Relaxed surfaces of Cs6TlGaSb4 (P21/m)

Miller indices refer to the conventional cell with roughly a = 17.8 Å, b = 6.5 Å, c = 10.7 Å, beta = 97.5°. A slab's termination, or an adsorbate's site, needn't be the most stable one. Unless it was free, the lattice is the bulk crystal's, which may come from another functional.

A (10-1) slab (24 Cs, 4 Ga, 16 Sb and 4 Tl atoms), relaxed in r2SCAN:
48
Lattice="6.5103 0 0 0 19.4972 0 0 0 34.3172" pbc="T T F"
Cs 4.883 9.381 8.474
Cs 1.628 19.253 8.62
Cs 1.628 4.247 9.068
Cs 4.883 14.12 9.067
Sb 1.628 11.253 9.365
Sb 4.883 1.595 9.648
Sb 4.883 6.087 10.497
Sb 1.628 16.062 10.783
Ga 4.883 3.536 11.299
Tl 1.628 13.223 11.297
Cs 1.628 8.342 11.968
Cs 4.883 18.075 12.169
Cs 1.628 1.602 12.699
Cs 4.883 11.489 12.84
Tl 4.883 6.334 13.336
Ga 1.628 15.979 13.429
Sb 4.883 3.507 13.976
Sb 1.628 13.416 14.19
Sb 1.628 17.947 15.042
Sb 4.883 8.413 15.143
Cs 1.628 5.717 15.427
Cs 4.883 15.462 15.521
Cs 4.883 0.147 16.414
Cs 1.628 10.011 16.557
Cs 4.883 4.971 17.76
Cs 1.628 14.835 17.903
Cs 1.628 19.018 18.796
Cs 4.883 9.265 18.89
Sb 1.628 6.569 19.175
Sb 4.883 16.532 19.275
Sb 4.883 1.566 20.127
Sb 1.628 11.475 20.341
Ga 4.883 18.501 20.888
Tl 1.628 8.648 20.982
Cs 1.628 3.493 21.477
Cs 4.883 13.38 21.618
Cs 1.628 16.405 22.148
Cs 4.883 6.64 22.349
Tl 4.883 1.76 23.02
Ga 1.628 11.446 23.018
Sb 4.883 18.418 23.534
Sb 1.628 8.896 23.82
Sb 1.628 13.387 24.669
Sb 4.883 3.729 24.952
Cs 1.628 0.862 25.25
Cs 4.883 10.736 25.249
Cs 4.883 15.227 25.697
Cs 1.628 5.602 25.843

A (101) slab (24 Cs, 4 Ga, 16 Sb and 4 Tl atoms), relaxed in r2SCAN:
48
Lattice="6.5103 0 0 0 21.8744 0 0 0 31.1599" pbc="T T F"
Cs 1.628 16.107 7.955
Cs 4.883 5.286 8.197
Cs 1.628 20.991 8.946
Cs 4.883 9.897 9.059
Sb 4.883 18.929 9.232
Sb 4.883 13.829 9.331
Sb 1.628 3.194 9.36
Sb 1.628 7.835 9.629
Tl 4.883 16.464 10.448
Cs 4.883 0.82 10.543
Cs 1.628 11.756 10.509
Ga 1.628 5.513 10.666
Ga 4.883 13.363 11.958
Cs 1.628 17.904 12.039
Tl 1.628 2.396 12.12
Cs 4.883 7.105 12.178
Sb 4.883 11.004 12.941
Sb 1.628 21.639 12.974
Sb 1.628 5.012 13.311
Sb 4.883 15.688 13.26
Cs 1.628 8.981 13.782
Cs 4.883 19.672 13.788
Cs 4.883 2.784 14.44
Cs 1.628 13.567 14.373
Cs 1.628 0.43 16.72
Cs 4.883 11.521 16.787
Cs 1.628 5.417 17.372
Cs 4.883 16.107 17.378
Sb 4.883 20.077 17.849
Sb 1.628 9.401 17.9
Sb 4.883 3.449 18.186
Sb 1.628 14.084 18.219
Tl 4.883 0.818 19.04
Cs 1.628 17.983 18.982
Cs 4.883 7.185 19.121
Ga 1.628 11.725 19.202
Ga 4.883 19.576 20.494
Cs 1.628 2.394 20.617
Tl 1.628 8.625 20.712
Cs 4.883 13.333 20.651
Sb 4.883 17.253 21.531
Sb 4.883 0.02 21.8
Sb 1.628 11.259 21.829
Sb 1.628 6.16 21.927
Cs 1.628 15.191 22.101
Cs 4.883 4.097 22.214
Cs 1.628 19.803 22.963
Cs 4.883 8.982 23.205

A (001) slab (12 Cs, 2 Ga, 8 Sb and 2 Tl atoms), relaxed in r2SCAN with the first 6 atoms held:
24
Lattice="6.5103 0 0 0 17.7962 0 0 0 25.9925" pbc="T T F"
Cs 4.883 11.183 12.537
Sb 1.628 13.697 12.603
Cs 4.883 16.106 12.597
Cs 1.628 3.072 13.395
Sb 4.883 5.481 13.389
Cs 1.628 7.994 13.456
Cs 4.883 11.539 7.857
Sb 1.628 14.109 8.297
Cs 4.883 16.486 8.28
Sb 1.628 9.274 9.789
Cs 4.883 7.232 9.903
Tl 1.628 11.994 10.231
Ga 1.628 15.445 10.56
Sb 1.628 0.196 10.748
Cs 4.883 2.18 11.351
Cs 1.628 16.998 14.642
Sb 4.883 1.186 15.245
Ga 4.883 3.732 15.433
Tl 4.883 7.184 15.762
Cs 1.628 11.946 16.09
Sb 4.883 9.904 16.204
Cs 1.628 2.692 17.712
Sb 4.883 5.069 17.696
Cs 1.628 7.639 18.136

A (011) slab (36 Cs, 6 Ga, 24 Sb and 6 Tl atoms), relaxed in r2SCAN:
72
Lattice="12.4498 0 0 -1.9749 17.6862 0 0 0 32.283" pbc="T T F"
Cs 6.674 6.216 8.233
Cs -0.773 15.241 8.422
Cs 0.419 8.444 8.767
Cs 6.701 10.649 9.01
Cs 5.64 16.741 9.038
Cs 1.449 1.766 9.172
Sb 8.282 3.141 9.586
Sb 0.855 12.249 9.757
Tl 9.915 5.396 10.41
Sb 9.198 8.093 10.358
Sb 3.901 8.123 10.462
Tl 3.187 10.799 10.536
Ga 2.508 14.216 10.513
Sb 1.958 16.72 10.539
Ga 10.391 1.977 10.662
Sb 9.063 17.189 10.786
Sb 4.734 13.089 11.459
Sb 11.98 3.884 11.708
Cs 6.284 5.692 12.201
Cs -1.071 14.587 12.36
Cs 6.709 0.945 12.459
Cs -0.631 9.846 12.475
Cs 6.934 9.986 12.98
Cs 1.796 0.995 13.141
Cs 2.426 6.064 13.544
Cs 7.537 14.997 13.645
Cs 9.95 6.241 14.377
Cs 2.579 15.2 14.391
Cs 10.449 1.372 14.506
Cs 3.137 10.411 14.489
Sb 4.746 3.045 15.095
Sb 9.834 12.069 15.14
Sb 5.567 7.88 15.935
Tl 6.352 5.25 16.039
Sb -1.5 16.414 15.994
Ga -0.97 13.931 16.109
Ga 6.872 1.855 16.174
Tl -0.449 10.535 16.244
Sb 0.335 7.906 16.348
Sb 5.428 17.058 16.289
Sb 8.518 3.716 17.143
Sb 1.156 12.74 17.188
Cs 2.765 5.374 17.794
Cs 7.903 14.414 17.777
Cs 3.324 0.586 17.892
Cs 8.402 9.545 17.906
Cs 10.815 0.788 18.638
Cs 3.476 9.722 18.739
Cs 4.107 14.791 19.142
Cs 11.418 5.799 19.303
Cs 6.534 5.939 19.808
Cs -0.807 14.84 19.824
Cs 6.973 1.199 19.923
Cs -0.381 10.094 20.081
Sb 6.372 11.901 20.575
Sb 1.169 2.696 20.824
Sb 7.314 16.282 21.497
Ga 7.961 13.809 21.621
Tl 2.715 4.987 21.747
Sb 1.97 16.752 21.744
Ga 3.395 1.57 21.77
Sb 2.001 7.663 21.82
Sb 9.154 7.692 21.925
Tl 8.437 10.39 21.873
Sb 5.047 3.537 22.526
Sb 10.07 12.645 22.697
Cs 4.454 14.02 23.111
Cs -1.713 16.731 23.245
Cs 11.651 5.137 23.273
Cs 5.484 7.342 23.515
Cs 6.676 0.544 23.861
Cs -0.771 9.569 24.05
